Relaxed crystal structures

Gd2Mo3O12 (P-421m), relaxed in r2SCAN+U:
{"group": "P-42_1m", "cell": {"a": 7.438, "c": 10.672}, "sites": [["Gd", "4e", 0.1874, 0.6874, 0.2615], ["Mo", "2a", 0, 0, 0], ["Mo", "4e", 0.2075, 0.7075, 0.6445], ["O", "4e", 0.1952, 0.6952, 0.4806], ["O", "4e", 0.3725, 0.8725, 0.6898], ["O", "8f", 0.0021, 0.2255, 0.7038], ["O", "8f", 0.0404, 0.8113, 0.0959]]}
